Relaxed surfaces of RuRh4 (R-3m)

Miller indices refer to the conventional cell with roughly a = 2.7 Å, c = 33.1 Å. A slab's termination, or an adsorbate's site, needn't be the most stable one. Unless it was free, the lattice is the bulk crystal's, which may come from another functional.

A (0001) slab with CO added as an adsorbate (CORh16Ru4), relaxed in RPBE with the first 12 atoms held:
22
Lattice="5.4361 0 0 -2.718 4.7078 0 0 0 23.2801" pbc="T T F"
Rh 0 0 6.005
Rh 2.718 0 6.005
Rh -1.359 2.354 6.005
Rh 1.359 2.354 6.005
Ru 1.359 0.785 8.156
Ru 4.077 0.785 8.156
Ru 0 3.139 8.156
Ru 2.718 3.139 8.156
Rh 0 1.569 10.335
Rh 2.718 1.569 10.335
Rh -1.359 3.923 10.335
Rh 1.359 3.923 10.335
Rh 0.008 0.005 12.617
Rh 2.712 0.005 12.617
Rh 1.36 2.346 12.617
Rh -1.358 2.354 12.581
Rh 4.078 0.788 14.768
Rh -0.001 3.138 14.768
Rh 2.721 3.138 14.768
Rh 1.36 0.785 15.016
C 1.359 0.785 16.852
O 1.364 0.788 18.013

A (0001) slab with CO added as an adsorbate (CORh16Ru4), relaxed in RPBE with the first 12 atoms held:
22
Lattice="5.4361 0 0 -2.718 4.7078 0 0 0 23.2801" pbc="T T F"
Rh 0 0 6.005
Rh 2.718 0 6.005
Rh -1.359 2.354 6.005
Rh 1.359 2.354 6.005
Ru 1.359 0.785 8.156
Ru 4.077 0.785 8.156
Ru 0 3.139 8.156
Ru 2.718 3.139 8.156
Rh 0 1.569 10.335
Rh 2.718 1.569 10.335
Rh -1.359 3.923 10.335
Rh 1.359 3.923 10.335
Rh 0 0 12.618
Rh 2.718 0 12.592
Rh 1.359 2.353 12.592
Rh 4.076 2.353 12.592
Rh 0 3.138 14.742
Rh 1.374 0.793 14.864
Rh 4.061 0.793 14.864
Rh 2.718 3.12 14.864
C 0.001 0 16.243
O 0 0 17.434
